Relaxed structures from a DFT study of the aqueous cleavage of the Zr-O bond of Zr(OH)3-OZr(OH)3 (a cluster model of ZrO2) by H2PO4⁻; 3 further explicit waters

They can include metastable forms and fragments. Learned potentials proposed many of the starting structures.

The reactants' complex (14 H, 14 O, 1 P and 2 Zr atoms, charge -1, singlet), relaxed in B3LYP-D4 in a continuum of water:
31
pbc="F F F"
O 0.067 4.022 -0.28
Zr -0.382 2.139 0.127
O -2.33 2.214 -0.303
O 0.952 1.339 -1.264
O -0.661 0.01 0.608
Zr -1.671 -1.554 -0.449
O -1.95 -3.194 -1.565
O -2.806 -2.073 1.126
O -2.997 -0.281 -1.324
O 2.526 -1.688 0.69
P 2.861 -0.406 1.419
O 4.099 -0.401 2.259
O 1.568 -0.054 2.312
O 2.995 0.806 0.383
O 0.301 2.219 2.074
O 0.179 -2.67 0.306
O -0.136 -0.902 -2.072
H 0.597 4.82 -0.383
H -2.708 1.366 -0.642
H 1.308 1.938 -1.938
H -1.391 -3.839 -2.016
H -2.903 -1.585 1.955
H -3.006 -0.109 -2.276
H 2.247 0.917 -0.273
H 1.246 0.903 2.321
H 0.686 3.05 2.387
H 0.015 -0.285 1.25
H 0.324 -3.565 -0.036
H 1.096 -2.256 0.457
H -0.444 -0.849 -2.989
H 0.319 -0.029 -1.862

The products' complex (14 H, 14 O, 1 P and 2 Zr atoms, charge -1, singlet), relaxed in B3LYP-D4 in a continuum of water:
31
pbc="F F F"
O -1.864 -2.68 -0.629
Zr -0.465 -2.188 0.682
O 0.805 -1.271 -0.967
O 0.752 -3.784 0.516
O -1.386 -0.124 0.696
Zr 1.129 2.411 0.487
O -0.077 1.903 2.015
O 2.511 0.955 0.903
O 2.131 4.11 0.716
O -0.439 3.164 -0.756
P -0.459 2.026 -1.857
O 0.863 1.283 -1.343
O -0.328 2.542 -3.259
O -1.657 1.102 -1.623
O -1.34 -2.602 2.435
O -2.161 -1.175 -2.934
O 1.168 -1.109 1.894
H 0.838 -0.273 -1.127
H 1.708 -1.606 -1.067
H 1.581 -3.947 0.987
H -0.634 2.542 2.486
H 3.097 0.574 0.234
H 2.181 4.866 0.115
H -2.052 -2.215 -1.478
H -0.96 -2.823 3.296
H -1.98 -0.291 -2.511
H -1.541 0.33 -0.193
H -3.048 -1.098 -3.315
H -0.995 0.568 1.285
H 0.927 -0.854 2.798
H 1.694 -0.337 1.516

An intermediate (14 H, 14 O, 1 P and 2 Zr atoms, charge -1, singlet), relaxed in B3LYP-D4 in a continuum of water:
31
pbc="F F F"
O -2.931 1.649 3.282
Zr -1.516 0.402 2.564
O -1.92 -1.59 2.186
O -0.649 0.06 4.346
O 0.009 1.103 1.532
Zr 1.437 0.887 0.146
O -0.166 1.643 -1.45
O 2.907 0.144 1.289
O 2.116 2.78 -0.036
O 0.602 -0.977 -0.475
P -0.624 -1.637 -1.17
O -1.651 -0.54 -1.491
O -0.209 -2.467 -2.362
O -1.266 -2.645 -0.109
O -2.718 0.624 0.59
O 1.948 -1.396 -3.524
O 2.678 0.479 -1.794
H -3.383 2.326 2.759
H -1.685 -2.225 2.879
H 0.192 -0.366 4.56
H 0.186 1.89 -2.318
H 3.862 0.068 1.155
H 1.919 3.493 -0.658
H -1.527 -2.22 0.776
H -0.805 0.886 -1.606
H -3.659 0.399 0.635
H -2.348 0.157 -0.226
H 1.153 -1.845 -3.116
H 2.621 -2.087 -3.607
H 3.013 1.232 -2.303
H 2.413 -0.229 -2.454

An intermediate (14 H, 14 O, 1 P and 2 Zr atoms, charge -1, singlet), relaxed in B3LYP-D4 in a continuum of water:
31
pbc="F F F"
O -1.864 -2.203 -0.773
Zr -0.565 -2.389 0.811
O 0.997 -1.775 -0.813
O 0.224 -4.204 0.6
O -0.839 -0.271 1.12
Zr 0.207 1.608 0.609
O -0.815 2.607 1.999
O 1.738 0.62 1.594
O 1.384 3.168 -0.005
O -1.49 1.894 -0.812
P -0.879 1.146 -2.028
O 0.5 0.723 -1.41
O -0.778 1.948 -3.288
O -1.715 -0.158 -2.358
O -1.827 -2.873 2.286
O 1.097 3.969 -2.652
O 1.21 -1.835 2.119
H 0.864 -0.832 -1.123
H 1.926 -1.843 -0.546
H 1.017 -4.644 0.267
H -1.682 3.033 2.002
H 2.657 0.915 1.527
H 1.521 3.956 0.541
H -2.042 -2.963 -1.347
H -2.506 -2.336 2.718
H 1.232 3.712 -1.709
H -1.749 -0.916 -1.676
H 0.44 3.313 -2.972
H -1.775 -0.089 1.301
H 1.519 -0.874 1.957
H 1.993 -2.404 2.061

An intermediate (14 H, 14 O, 1 P and 2 Zr atoms, charge -1, singlet), relaxed in B3LYP-D4 in a continuum of water:
31
pbc="F F F"
O -1.749 -2.208 -0.864
Zr -0.581 -2.244 0.82
O 1.014 -1.356 -0.546
O 0.229 -4.049 0.71
O -0.927 -0.154 1.308
Zr 0.133 1.653 0.747
O -0.795 2.991 1.872
O 1.648 0.702 1.787
O 1.571 2.712 -0.245
O -0.935 1.579 -0.997
P -0.943 0.88 -2.403
O 0.316 0.038 -2.553
O -1.175 1.902 -3.482
O -2.212 -0.101 -2.371
O -1.956 -2.705 2.215
O 0.83 3.831 -2.695
O 1.106 -1.768 2.307
H 0.741 -0.793 -1.362
H 1.761 -0.901 -0.127
H 1.005 -4.603 0.854
H -0.482 3.359 2.712
H 2.57 0.967 1.666
H 2.516 2.728 -0.042
H -1.785 -2.98 -1.448
H -2.583 -2.101 2.636
H 1.106 3.44 -1.832
H -2.057 -0.91 -1.786
H 0.127 3.23 -3.021
H -1.808 0.007 1.68
H 1.422 -0.809 2.179
H 1.892 -2.334 2.282

An intermediate (14 H, 14 O, 1 P and 2 Zr atoms, charge -1, singlet), relaxed in B3LYP-D4 in a continuum of water:
31
pbc="F F F"
O -1.479 -2.519 -1.552
Zr -0.216 -2.172 -0.053
O 1.318 -1.217 -1.426
O 0.793 -3.873 -0.054
O -0.905 0.018 -0.187
Zr 0.709 2.251 0.231
O -0.451 2.156 1.843
O 2.23 0.983 0.85
O 1.626 3.998 0.491
O -0.637 2.898 -1.296
P -0.186 1.941 -2.48
O 1.11 1.355 -1.746
O 0.142 2.674 -3.748
O -1.212 0.815 -2.62
O -1.475 -2.4 1.534
O -2.465 0.082 2.014
O 1.201 -1.274 1.471
H 2.251 -1.443 -1.29
H 1.275 -0.215 -1.586
H 1.6 -4.236 0.333
H -1.158 1.514 2.044
H 2.968 0.784 0.256
H 2.105 4.502 -0.183
H -1.969 -1.909 -2.12
H -1.177 -2.812 2.359
H -2.223 -0.881 1.974
H -1.194 0.256 -1.137
H -3.432 0.121 2.012
H -1.653 0.183 0.436
H 1.64 -0.374 1.252
H 0.863 -1.206 2.378
